Relaxed surfaces of CaNaPt2Ge (Cc)

Miller indices refer to the conventional cell with roughly a = 9.8 Å, b = 5.6 Å, c = 7.8 Å, beta = 102.3°. A slab's termination, or an adsorbate's site, needn't be the most stable one. Unless it was free, the lattice is the bulk crystal's, which may come from another functional.

A (11-1) slab (6 Ca, 6 Ge, 6 Na and 12 Pt atoms), relaxed in r2SCAN with the first 10 atoms held:
30
Lattice="5.5606 0 0 1.3467 8.5567 0 0 0 26.7661" pbc="T T F"
Ca 6.152 4.482 11.797
Ge 6.116 7.903 11.819
Pt 4.773 1.791 12.361
Ca 2.002 0.766 12.823
Pt 1.99 6.615 13.358
Pt 4.65 6.628 13.399
Na 3.314 3.942 13.92
Pt 0.519 2.897 14.398
Ge 6.098 5.34 14.949
Na 4.709 0.238 14.969
Ca 3.289 2.23 7.593
Ge 3.435 5.592 7.604
Pt 3.597 7.925 8.173
Ca 6.275 6.935 8.431
Pt 4.9 4.236 9.012
Pt 1.953 4.257 9.062
Na 0.654 1.54 9.681
Pt 3.476 0.613 10.088
Ge 3.453 3.037 10.654
Na 3.405 6.44 10.7
Ge 1.824 1.668 16.148
Ca 3.255 6.827 16.09
Pt 1.804 4.096 16.691
Ca 4.628 3.193 17.097
Pt 3.341 0.422 17.64
Pt 0.364 0.427 17.702
Pt 3.049 5.354 18.562
Na 5.925 6.364 18.669
Ge 3.214 7.683 19.118
Na 1.961 2.438 19.326

A (110) slab (6 Ca, 6 Ge, 6 Na and 12 Pt atoms), relaxed in r2SCAN with the first 12 atoms held:
30
Lattice="5.5606 0 0 -1.3042 7.5442 0 0 0 29.4069" pbc="T T F"
Ca 3.501 2.654 12.173
Na 0.754 4.904 12.372
Pt 2.124 7.417 13.413
Na 0.663 1.003 13.613
Ge 3.465 5.457 14.135
Pt 1.999 3.51 14.711
Pt 4.9 3.523 14.669
Ge 3.447 1.569 15.254
Ca 0.698 6.055 15.767
Pt 3.469 7.16 15.97
Ca 0.592 2.151 17.035
Na 3.405 4.401 17.234
Na 3.546 5.481 7.559
Na 3.49 1.512 8.554
Pt 0.725 0.255 8.695
Ge 0.762 5.901 9.313
Pt 2.224 4.021 9.793
Pt 4.852 3.989 9.818
Ge 0.769 2.096 10.261
Ca 3.581 6.533 10.911
Pt 2.13 0.143 11.159
Pt -0.792 6.909 18.247
Na 3.324 0.527 18.433
Ge 0.629 4.991 19.068
Pt 2.038 3.045 19.559
Pt 4.708 3.055 19.599
Ge 0.589 1.103 20.132
Ca 3.417 5.592 20.614
Pt 0.635 6.735 20.793
Ca 3.331 1.51 21.672

A (111) slab (6 Ca, 6 Ge, 6 Na and 12 Pt atoms), relaxed in r2SCAN with the first 10 atoms held:
30
Lattice="5.5606 0 0 1.6055 9.402 0 0 0 26.1694" pbc="T T F"
Ca 3.608 6.315 11.411
Na 0.754 4.141 11.812
Pt 6.379 7.156 12.157
Ge 5.053 9.198 12.554
Pt 1.999 1.738 13.093
Pt 4.9 1.771 13.064
Ge 3.465 3.702 13.607
Pt 2.124 5.753 14.002
Ca 2.197 8.776 14.379
Na 4.92 6.618 14.758
Ca 4.803 0.493 7.742
Na 3.669 7.131 7.929
Pt 2.025 0.824 8.534
Ge 0.957 2.945 8.487
Pt 4.95 4.663 9.132
Pt 2.355 4.79 9.125
Ge 6.383 6.597 9.701
Pt 5.097 8.684 10.056
Ca 3.498 2.435 10.542
Na 0.669 0.122 10.948
Ca 0.701 3.407 15.232
Na 3.389 1.139 15.707
Pt 3.437 4.251 16.099
Ge 2.165 6.324 16.445
Pt 6.16 8.132 17.011
Pt 3.561 8.263 17.03
Pt 4.949 2.74 17.609
Ge 0.36 0.571 17.706
Ca 4.943 5.73 18.108
Na 2.248 2.713 18.565

A (101) slab (8 Ca, 8 Ge, 8 Na and 16 Pt atoms), relaxed in r2SCAN with the first 20 atoms held:
40
Lattice="5.6885 0 0 0 13.3771 0 0 0 24.3488" pbc="T T F"
Pt 2.083 3.751 10.19
Pt 0.761 10.44 10.19
Ca 3.586 6.327 10.582
Ca 4.947 13.016 10.582
Ge 2.19 1.373 10.836
Ge 0.654 8.061 10.836
Na 4.963 3.092 11.117
Na 3.57 9.78 11.117
Pt 0.76 5.666 11.478
Pt 2.085 12.355 11.478
Pt 3.605 1.018 12.871
Pt 4.927 7.707 12.871
Ca 2.103 3.594 13.262
Ca 0.741 10.283 13.262
Ge 5.034 5.328 13.517
Ge 3.498 12.017 13.517
Na 0.726 0.359 13.798
Na 2.118 7.047 13.798
Pt 4.929 2.933 14.158
Pt 3.604 9.622 14.158
Pt 3.769 6.42 7.792
Pt 4.764 13.108 7.792
Ca 0.7 2.198 7.977
Ca 2.144 8.886 7.977
Ge 3.414 4.094 8.128
Ge 5.119 10.782 8.128
Na 0.807 5.777 8.361
Na 2.037 12.465 8.361
Pt 3.543 1.779 8.751
Pt 4.99 8.468 8.751
Pt 0.735 4.94 15.574
Pt 2.109 11.628 15.574
Ca 3.727 0.802 15.916
Ca 4.806 7.49 15.916
Ge 0.552 2.651 16.251
Ge 2.292 9.34 16.251
Pt 0.963 0.341 16.571
Pt 1.881 7.03 16.571
Na 3.461 4.376 16.731
Na 5.072 11.064 16.731
